Relaxed surfaces of GaIn2Fe3O9 (P63/mcm)

Miller indices refer to the conventional cell with roughly a = 5.7 Å, c = 12.1 Å. A slab's termination, or an adsorbate's site, needn't be the most stable one. Unless it was free, the lattice is the bulk crystal's, which may come from another functional.

A (11-20) slab (24 Fe, 8 Ga, 16 In and 72 O atoms), relaxed in r2SCAN+U:
120
Lattice="9.8499 0 0 0 12.1489 0 0 0 24.9945" pbc="T T F"
O 0 1.156 7.218
O 0 4.919 7.218
O 3.427 1.149 7.35
O 6.423 1.149 7.35
O 3.427 4.926 7.35
O 6.423 4.926 7.35
Fe 0 3.037 7.486
Fe 3.338 3.037 7.525
Fe 6.511 3.037 7.525
O 4.925 9.112 7.935
O 1.656 9.112 8.047
O 8.194 9.112 8.047
In 1.673 0.159 8.253
In 8.177 0.159 8.253
In 1.673 5.915 8.253
In 8.177 5.915 8.253
Ga 4.925 0.258 8.377
O 1.659 3.037 8.425
O 8.191 3.037 8.425
Ga 4.925 5.816 8.377
O 4.925 3.037 8.528
Fe 3.332 9.112 8.843
Fe 6.518 9.112 8.843
Fe 0 9.112 8.888
O 3.412 6.947 9.022
O 6.437 6.947 9.022
O 3.412 11.276 9.022
O 6.437 11.276 9.022
O 0 6.964 9.14
O 0 11.259 9.14
O 1.548 1.041 10.249
O 8.302 1.041 10.249
O 4.925 1.059 10.163
O 1.548 5.033 10.249
O 4.925 5.016 10.163
O 8.302 5.033 10.249
Fe 1.623 3.037 10.336
Fe 8.227 3.037 10.336
Fe 4.925 3.037 10.396
O 0 9.112 10.806
O 3.288 9.112 10.83
O 6.562 9.112 10.83
Ga 0 0 11.057
Ga 0 6.075 11.057
In 3.274 6.121 11.091
In 6.576 6.121 11.091
In 3.274 12.103 11.091
In 6.576 12.103 11.091
O 0 3.037 11.27
O 3.258 3.037 11.305
O 6.592 3.037 11.305
Fe 1.618 9.112 11.783
Fe 4.925 9.112 11.843
Fe 8.232 9.112 11.783
O 1.517 7.079 11.916
O 8.333 7.079 11.916
O 1.517 11.144 11.916
O 8.333 11.144 11.916
O 4.925 7.096 12.092
O 4.925 11.127 12.092
O 0 1.022 12.901
O 0 5.052 12.901
O 3.409 1.005 13.077
O 6.441 1.005 13.077
O 3.409 5.07 13.077
O 6.441 5.07 13.077
Fe 0 3.037 13.15
Fe 3.307 3.037 13.212
Fe 6.543 3.037 13.212
O 1.667 9.112 13.69
O 4.925 9.112 13.723
O 8.183 9.112 13.69
In 1.651 0.046 13.902
Ga 4.925 0.001 13.936
In 8.199 0.046 13.902
In 1.651 6.028 13.902
In 8.199 6.028 13.902
Ga 4.925 6.074 13.936
O 1.636 3.037 14.164
O 4.925 3.037 14.189
O 8.213 3.037 14.164
Fe 0 9.112 14.597
O 3.378 7.116 14.745
O 6.472 7.116 14.745
Fe 3.302 9.112 14.657
Fe 6.547 9.112 14.657
O 3.378 11.107 14.745
O 6.472 11.107 14.745
O 0 7.133 14.83
O 0 11.09 14.83
O 4.925 0.89 15.854
O 4.925 5.184 15.854
O 1.513 0.873 15.971
O 8.337 0.873 15.971
O 1.513 5.202 15.971
O 8.337 5.202 15.971
Fe 4.925 3.037 16.107
Fe 1.593 3.037 16.151
Fe 8.257 3.037 16.151
O 0 9.112 16.464
Ga 0 6.332 16.615
O 3.267 9.112 16.569
O 6.583 9.112 16.569
Ga 0 11.891 16.615
In 3.252 6.234 16.74
In 6.598 6.234 16.74
In 3.252 11.989 16.74
In 6.598 11.989 16.74
O 3.269 3.037 16.948
O 6.581 3.037 16.948
O 0 3.037 17.06
Fe 1.586 9.112 17.468
Fe 4.925 9.112 17.509
Fe 8.263 9.112 17.468
O 1.497 7.223 17.643
O 8.353 7.223 17.643
O 1.497 11 17.643
O 8.353 11 17.643
O 4.925 7.23 17.776
O 4.925 10.993 17.776

A (10-10) slab (24 Fe, 8 Ga, 16 In and 72 O atoms), relaxed in r2SCAN+U with the first 60 atoms held:
120
Lattice="5.6853 0 0 0 12.1489 0 0 0 32.498" pbc="T T F"
Ga 2.843 0 12.095
O 1.063 1.011 12.095
Fe 0.989 3.037 12.095
O 2.836 3.037 12.095
O 1.063 5.063 12.095
Ga 2.843 6.074 12.095
O 4.622 7.086 12.095
O 2.849 9.112 12.095
Fe 4.696 9.112 12.095
O 4.622 11.137 12.095
O 3.733 1.013 13.637
O 3.733 5.062 13.637
O 1.952 7.087 13.637
O 1.952 11.136 13.637
In 0 0 13.737
Fe 3.798 3.037 13.717
O 5.679 3.037 13.737
In 0 6.074 13.737
O 0.006 9.112 13.737
Fe 1.887 9.112 13.717
In 2.843 0 15.378
Fe 0.956 3.037 15.398
O 2.836 3.037 15.378
In 2.843 6.074 15.378
O 2.849 9.112 15.378
Fe 4.73 9.112 15.398
O 0.89 1.013 15.478
O 0.89 5.062 15.478
O 4.795 7.087 15.478
O 4.795 11.136 15.478
Ga 0 0 17.02
O 3.906 1.011 17.02
Fe 3.832 3.037 17.02
O 5.679 3.037 17.02
O 3.906 5.063 17.02
Ga 0 6.074 17.02
O 1.779 7.086 17.02
O 0.007 9.112 17.02
Fe 1.854 9.112 17.02
O 1.779 11.137 17.02
O 0.89 1.013 18.562
Fe 0.956 3.037 18.642
O 0.89 5.062 18.562
O 4.795 7.087 18.562
Fe 4.73 9.112 18.642
O 4.795 11.136 18.562
In 2.843 0 18.662
O 2.836 3.037 18.662
In 2.843 6.074 18.662
O 2.849 9.112 18.662
In 0 0 20.303
Fe 3.798 3.037 20.322
O 5.679 3.037 20.303
In 0 6.074 20.303
O 0.006 9.112 20.303
Fe 1.887 9.112 20.322
O 3.733 1.013 20.403
O 3.733 5.062 20.403
O 1.952 7.087 20.403
O 1.952 11.136 20.403
O 0.363 3.037 7.079
O 5.323 9.112 7.079
O 4.172 1.023 7.163
Fe 4.263 3.037 7.219
O 4.172 5.052 7.163
O 1.513 7.097 7.163
Fe 1.422 9.112 7.219
O 1.513 11.126 7.163
Ga 0 0 7.522
Ga 0 6.074 7.522
In 2.843 0 8.714
Fe 1.117 3.037 8.737
O 3.014 3.037 8.708
In 2.843 6.074 8.714
O 2.671 9.112 8.708
Fe 4.568 9.112 8.737
O 0.965 1.022 8.826
O 0.965 5.052 8.826
O 4.72 7.097 8.826
O 4.72 11.127 8.826
O 0.046 3.037 10.417
O 5.639 9.112 10.417
In 0 0 10.534
O 3.73 1.017 10.539
Fe 3.845 3.037 10.461
O 3.73 5.057 10.539
In 0 6.074 10.534
O 1.955 7.092 10.539
Fe 1.841 9.112 10.461
O 1.955 11.131 10.539
Ga 2.843 0 21.889
O 1.073 1.013 21.939
Fe 1.036 3.037 21.939
O 1.073 5.061 21.939
Ga 2.843 6.074 21.889
O 4.612 7.088 21.939
Fe 4.65 9.112 21.939
O 4.612 11.136 21.939
O 2.886 3.037 21.976
O 2.799 9.112 21.976
O 3.797 1.013 23.44
O 3.797 5.061 23.44
O 1.888 7.088 23.44
O 1.888 11.136 23.44
In 0 0 23.635
O 0.118 3.037 23.631
Fe 3.915 3.037 23.605
In 0 6.074 23.635
Fe 1.77 9.112 23.605
O 5.567 9.112 23.631
In 2.843 0 25.056
In 2.843 6.074 25.056
Fe 1.292 3.037 25.16
Fe 4.393 9.112 25.16
O 1.112 1.078 25.299
O 3.104 3.037 25.26
O 1.112 4.997 25.299
O 4.574 7.152 25.299
O 2.581 9.112 25.26
O 4.574 11.071 25.299

A (0001) slab (12 Fe, 4 Ga, 8 In and 36 O atoms, net moment 0.1 μB), relaxed in r2SCAN+U with the first 24 atoms held:
60
Lattice="5.6853 0 0 0 9.8499 0 0 0 24.4646" pbc="T T F"
O 0.007 0 11.22
Fe 1.854 0 11.22
O 2.849 1.642 11.22
Fe 4.73 1.622 11.22
O 0.006 3.283 11.22
Fe 1.887 3.303 11.22
O 2.849 4.925 11.22
Fe 4.696 4.925 11.22
Fe 1.887 6.547 11.22
O 0.006 6.567 11.22
O 2.849 8.208 11.22
Fe 4.73 8.228 11.22
O 1.779 0 13.246
O 4.795 1.542 13.244
O 1.952 3.383 13.244
O 4.622 4.925 13.246
O 1.952 6.467 13.244
O 4.795 8.308 13.244
Ga 0 0 14.257
In 2.843 1.642 14.257
In 0 3.283 14.257
Ga 2.843 4.925 14.257
In 0 6.567 14.257
In 2.843 8.208 14.257
O 3.867 0 7.313
O 0.795 1.519 7.329
O 3.638 3.406 7.329
O 1.024 4.925 7.311
O 3.638 6.444 7.329
O 0.795 8.331 7.329
Ga 5.603 0 8.116
In 2.786 1.623 8.119
In 5.629 3.303 8.119
Ga 2.759 4.925 8.116
In 5.629 6.547 8.119
In 2.786 8.227 8.119
O 1.824 0 9.316
O 4.783 1.583 9.316
O 1.939 3.342 9.315
O 4.668 4.925 9.317
O 1.939 6.507 9.315
O 4.783 8.267 9.316
O 3.906 0 15.313
O 1.064 4.925 15.311
O 0.889 1.529 15.367
O 3.732 3.397 15.37
O 3.732 6.453 15.37
O 0.889 8.321 15.367
Fe 3.942 0 17.272
Fe 0.989 1.623 17.286
Fe 3.83 3.301 17.287
Fe 1.094 4.925 17.269
Fe 3.83 6.549 17.287
Fe 0.989 8.227 17.286
O 2.832 1.729 17.658
O 5.669 3.198 17.654
O 5.669 6.652 17.654
O 2.832 8.121 17.658
O 0.138 0 17.86
O 2.98 4.925 17.855

A (21-30) slab (36 Fe, 12 Ga, 24 In and 108 O atoms), relaxed in r2SCAN+U:
180
Lattice="12.1489 0 0 0 15.0437 0 0 0 26.0736" pbc="T T F"
O 7.127 2.884 7.299
O 11.096 2.884 7.299
Fe 9.112 2.67 7.399
O 3.037 1.32 7.668
O 9.112 0.906 7.842
O 7.212 5.863 7.82
O 11.011 5.863 7.82
In 0.014 1.204 7.965
In 6.06 1.204 7.965
Fe 9.112 5.892 8.01
O 3.037 4.437 8.093
O 7.222 9.262 8.289
O 11.001 9.262 8.289
Fe 3.037 14.687 8.339
O 1.048 14.513 8.377
O 5.026 14.513 8.377
O 9.112 4.104 8.585
Ga 6.328 4.277 8.575
Ga 11.895 4.277 8.575
Fe 9.112 9.229 8.562
Fe 3.037 2.783 8.802
O 3.037 7.555 8.824
O 0.957 2.779 9.037
O 5.117 2.779 9.037
In 6.252 7.47 9.013
In 11.971 7.47 9.013
O 9.112 7.4 9.128
O 7.207 12.595 9.063
O 11.016 12.595 9.063
Fe 9.112 12.558 9.216
Fe 3.037 5.786 9.298
O 3.037 10.772 9.422
O 0.891 5.661 9.475
O 5.184 5.661 9.475
In 6.273 10.75 9.617
In 11.951 10.75 9.617
O 7.078 0.601 9.747
O 11.145 0.601 9.747
Fe 9.112 0.667 9.724
O 9.112 10.689 9.728
Fe 3.037 8.998 9.94
Ga 6.079 13.943 10.142
Ga 12.145 13.943 10.142
O 3.037 14.022 10.109
O 0.903 8.963 10.188
O 5.172 8.963 10.188
O 7.138 3.934 10.309
O 11.086 3.934 10.309
O 9.112 13.959 10.382
Fe 9.112 3.876 10.496
Fe 3.037 12.164 10.58
O 0.95 12.294 10.688
O 5.124 12.294 10.688
O 3.037 2.187 10.756
In 0.038 2.127 10.978
In 6.036 2.127 10.978
O 9.112 2.052 11.024
O 7.114 7.23 10.992
O 11.11 7.23 10.992
Fe 9.112 7.141 11.067
O 3.037 5.405 11.297
O 1.016 0.25 11.411
O 5.059 0.25 11.411
Fe 3.037 0.359 11.359
In 0.045 5.379 11.519
In 6.029 5.379 11.519
O 7.112 10.277 11.56
O 11.111 10.277 11.56
Fe 9.112 10.357 11.642
O 9.112 5.339 11.671
O 3.037 8.645 11.87
Fe 3.037 3.611 11.978
O 7.1 13.635 12.032
O 11.123 13.635 12.032
Ga 0.005 8.603 12.056
Ga 6.07 8.603 12.056
O 1.021 3.581 12.233
O 5.053 3.581 12.233
O 9.112 8.573 12.215
Fe 9.112 13.642 12.254
Fe 3.037 6.865 12.493
O 3.037 11.846 12.528
O 1.015 6.947 12.639
O 5.06 6.947 12.639
In 0.012 11.851 12.699
In 6.062 11.851 12.699
O 9.112 11.811 12.81
O 7.084 1.876 12.896
O 11.14 1.876 12.896
Fe 9.112 1.794 12.956
Fe 3.037 10.022 13.118
O 1.009 9.94 13.178
O 5.065 9.94 13.178
O 3.037 0.005 13.264
O 7.089 4.869 13.434
O 11.134 4.869 13.434
In 6.087 15.008 13.376
In 12.137 15.008 13.376
O 9.112 15.014 13.546
Fe 9.112 4.951 13.581
O 7.096 8.235 13.841
O 11.128 8.235 13.841
Fe 3.037 13.218 13.82
O 3.037 3.243 13.859
Ga 6.079 3.213 14.018
Ga 12.144 3.213 14.018
O 1.026 13.224 14.043
O 5.049 13.224 14.043
Fe 9.112 8.205 14.096
O 9.112 3.171 14.204
Fe 3.037 1.459 14.432
O 3.037 6.477 14.402
O 1.038 1.539 14.514
O 5.037 1.539 14.514
In 6.12 6.437 14.555
In 12.103 6.437 14.555
Fe 9.112 11.457 14.715
O 7.09 11.566 14.664
O 11.133 11.566 14.664
O 9.112 6.411 14.777
Fe 3.037 4.675 15.006
O 1.039 4.586 15.081
O 5.035 4.586 15.081
In 6.113 9.689 15.096
In 12.111 9.689 15.096
O 3.037 9.765 15.05
O 9.112 9.628 15.318
O 7.025 14.565 15.386
O 11.199 14.565 15.386
Fe 9.112 14.696 15.494
Fe 3.037 7.94 15.578
O 3.037 12.901 15.692
O 1.063 7.881 15.765
O 5.011 7.881 15.765
O 6.977 2.853 15.886
O 11.246 2.853 15.886
Ga 0.004 12.917 15.932
Ga 6.07 12.917 15.932
O 9.112 12.838 15.965
Fe 9.112 2.818 16.133
O 3.037 1.127 16.346
Fe 3.037 11.149 16.35
O 1.004 11.215 16.327
O 5.071 11.215 16.327
In 0.198 1.066 16.457
In 5.876 1.066 16.457
O 6.965 6.155 16.598
O 11.258 6.155 16.598
O 9.112 1.044 16.652
Fe 9.112 6.03 16.776
O 3.037 4.417 16.945
Fe 3.037 14.302 16.858
O 7.031 9.037 17.037
O 11.192 9.037 17.037
O 1.133 14.264 17.011
O 4.941 14.264 17.011
In 0.178 4.346 17.06
In 5.896 4.346 17.06
O 9.112 4.261 17.25
Fe 9.112 9.033 17.272
Fe 3.037 2.587 17.512
Ga 0.254 7.539 17.499
Ga 5.821 7.539 17.499
O 3.037 7.713 17.489
Fe 9.112 12.173 17.735
O 7.123 12.347 17.697
O 11.101 12.347 17.697
O 1.148 2.554 17.785
O 4.926 2.554 17.785
O 9.112 7.379 17.981
Fe 3.037 5.924 18.063
In 6.088 10.612 18.11
In 12.135 10.612 18.11
O 3.037 10.911 18.232
O 1.138 5.954 18.254
O 4.936 5.954 18.254
O 9.112 10.496 18.405
Fe 3.037 9.146 18.675
O 1.053 8.932 18.776
O 5.022 8.932 18.776
